Relaxed crystal structures

Ti2V3P5 (P-6m2), relaxed in r2SCAN+rVV10:
{"group": "P-6m2", "cell": {"a": 3.449, "c": 14.299}, "sites": [["Ti", "2g", 0, 0, 0.1893], ["V", "1c", "1/3", "2/3", 0], ["V", "2g", 0, 0, 0.3985], ["P", "1f", "2/3", "1/3", 0.5], ["P", "2h", "1/3", "2/3", 0.2976], ["P", "2i", "2/3", "1/3", 0.0926]]}

Ti2V3P5 (P63/mmc), relaxed in r2SCAN+rVV10:
{"group": "P6_3/mmc", "cell": {"a": 3.362, "c": 30.16}, "sites": [["V", "2a", 0, 0, 0], ["Ti", "4e", 0, 0, 0.1004], ["V", "4e", 0, 0, 0.201], ["P", "4f", "1/3", "2/3", 0.0492], ["P", "4f", "1/3", "2/3", 0.652], ["P", "2c", "1/3", "2/3", 0.25]]}

Ti2V3P5 (P63/mmc), no spin, relaxed in r2SCAN+rVV10:
{"group": "P6_3/mmc", "cell": {"a": 3.271, "c": 30.631}, "sites": [["V", "2a", 0, 0, 0], ["Ti", "4e", 0, 0, 0.1005], ["V", "4e", 0, 0, 0.2013], ["P", "4f", "1/3", "2/3", 0.0482], ["P", "4f", "1/3", "2/3", 0.6532], ["P", "2c", "1/3", "2/3", 0.25]]}

Ti2V3P5 (R-3m), relaxed in r2SCAN+rVV10:
{"group": "R-3m", "cell": {"a": 3.376, "c": 44.534}, "sites": [["V", "3a", 0, 0, 0], ["V", "6c", 0, 0, 0.0663], ["Ti", "6c", 0, 0, 0.1349], ["P", "3b", 0, 0, 0.5], ["P", "6c", 0, 0, 0.2341], ["P", "6c", 0, 0, 0.3664]]}

Ti2V3P5 (Cmcm), relaxed in r2SCAN+rVV10:
{"group": "Cmcm", "cell": {"a": 16.731, "b": 5.798, "c": 6.041}, "sites": [["V", "4a", 0, 0, 0], ["V", "8e", 0.2003, 0, 0], ["Ti", "8e", 0.3984, 0, 0], ["P", "4c", 0, 0.3269, 0.25], ["P", "8g", 0.2027, 0.3287, 0.25], ["P", "8g", 0.3997, 0.341, 0.25]]}

Ti2V3P5 (Cmcm), relaxed in r2SCAN+rVV10:
{"group": "Cmcm", "cell": {"a": 3.361, "b": 29.032, "c": 6.018}, "sites": [["Ti", "8f", 0, 0.1971, 0.0016], ["V", "4a", 0, 0, 0], ["V", "8f", 0, 0.4035, 0.5005], ["P", "4c", 0, 0.1287, 0.25], ["P", "4c", 0, 0.3378, 0.25], ["P", "4c", 0, 0.5316, 0.25], ["P", "4c", 0, 0.7338, 0.25], ["P", "4c", 0, 0.9349, 0.25]]}

Ti2V3P5 (P-6m2), relaxed in r2SCAN+rVV10:
{"group": "P-6m2", "cell": {"a": 3.374, "c": 118.91}, "sites": [["V", "2g", 0, 0, 0.0124], ["V", "2g", 0, 0, 0.0373], ["V", "2g", 0, 0, 0.0622], ["V", "2g", 0, 0, 0.0871], ["V", "2g", 0, 0, 0.112], ["V", "2g", 0, 0, 0.1369], ["V", "2g", 0, 0, 0.1618], ["V", "2g", 0, 0, 0.1867], ["V", "2g", 0, 0, 0.2116], ["V", "2g", 0, 0, 0.2365], ["V", "2g", 0, 0, 0.2614], ["V", "2g", 0, 0, 0.2863], ["Ti", "2g", 0, 0, 0.312], ["Ti", "2h", "1/3", "2/3", 0.3356], ["Ti", "2h", "1/3", "2/3", 0.3624], ["Ti", "2g", 0, 0, 0.3859], ["Ti", "2g", 0, 0, 0.4127], ["Ti", "2h", "1/3", "2/3", 0.4363], ["Ti", "2h", "1/3", "2/3", 0.4631], ["Ti", "2g", 0, 0, 0.4866], ["P", "1c", "1/3", "2/3", 0], ["P", "2i", "2/3", "1/3", 0.0249], ["P", "2h", "1/3", "2/3", 0.0498], ["P", "2i", "2/3", "1/3", 0.0747], ["P", "2h", "1/3", "2/3", 0.0996], ["P", "2i", "2/3", "1/3", 0.1245], ["P", "2h", "1/3", "2/3", 0.1494], ["P", "2i", "2/3", "1/3", 0.1743], ["P", "2h", "1/3", "2/3", 0.1992], ["P", "2i", "2/3", "1/3", 0.2241], ["P", "2h", "1/3", "2/3", 0.249], ["P", "2i", "2/3", "1/3", 0.2738], ["P", "2h", "1/3", "2/3", 0.2986], ["P", "2i", "2/3", "1/3", 0.3238], ["P", "2g", 0, 0, 0.349], ["P", "2i", "2/3", "1/3", 0.3742], ["P", "2h", "1/3", "2/3", 0.3993], ["P", "2i", "2/3", "1/3", 0.4245], ["P", "2g", 0, 0, 0.4497], ["P", "2i", "2/3", "1/3", 0.4748], ["P", "1d", "1/3", "2/3", 0.5]]}

Ti2V3P5 (C2221), relaxed in r2SCAN+rVV10:
{"group": "C222_1", "cell": {"a": 16.864, "b": 5.825, "c": 6.022}, "sites": [["V", "4a", 0.0006, 0, 0], ["V", "4a", 0.1988, 0, 0], ["V", "4a", 0.4008, 0, 0], ["Ti", "4a", 0.5986, 0, 0], ["Ti", "4a", 0.8013, 0, 0], ["P", "4b", 0, 0.328, 0.25], ["P", "8c", 0.1999, 0.3359, 0.2519], ["P", "8c", 0.4018, 0.3353, 0.2491]]}

Ti2V3P5 (Cmcm), relaxed in r2SCAN+rVV10:
{"group": "Cmcm", "cell": {"a": 17.416, "b": 6.004, "c": 11.297}, "sites": [["V", "8f", 0, 0.3369, 0.1159], ["V", "16h", 0.1997, 0.3326, 0.1169], ["Ti", "16h", 0.3983, 0.3333, 0.1172], ["P", "4a", 0, 0, 0], ["P", "8e", 0.2024, 0, 0], ["P", "8e", 0.3993, 0, 0], ["P", "4c", 0, 0.6653, 0.25], ["P", "8g", 0.2028, 0.6627, 0.25], ["P", "8g", 0.4005, 0.6744, 0.25]]}

VP (P63/mmc), relaxed in r2SCAN+rVV10:
{"group": "P6_3/mmc", "cell": {"a": 3.352, "c": 11.755}, "sites": [["V", "4f", "1/3", "2/3", 0.1229], ["P", "2a", 0, 0, 0], ["P", "2d", "1/3", "2/3", 0.75]]}

TiP (P63/mmc), relaxed in r2SCAN+rVV10:
{"group": "P6_3/mmc", "cell": {"a": 3.498, "c": 5.939}, "sites": [["Ti", "2a", 0, 0, 0], ["P", "2c", "1/3", "2/3", 0.25]]}

Ti2V3P5 (Pmma), relaxed in r2SCAN+rVV10:
{"group": "Pmma", "cell": {"a": 6.018, "b": 3.361, "c": 29.02}, "sites": [["Ti", "4i", 0.0014, 0, 0.2062], ["Ti", "4j", 0.0016, 0.5, 0.8998], ["V", "2a", 0, 0, 0], ["V", "2d", 0, 0.5, 0.5], ["V", "4i", -0.0001, 0, 0.4032], ["V", "4j", -0.0006, 0.5, 0.6932], ["P", "2e", 0.25, 0, 0.0655], ["P", "2e", 0.25, 0, 0.2746], ["P", "2e", 0.25, 0, 0.4683], ["P", "2e", 0.25, 0, 0.6619], ["P", "2e", 0.25, 0, 0.863], ["P", "2f", 0.25, 0.5, 0.1695], ["P", "2f", 0.25, 0.5, 0.3717], ["P", "2f", 0.25, 0.5, 0.5651], ["P", "2f", 0.25, 0.5, 0.7589], ["P", "2f", 0.25, 0.5, 0.9681]]}
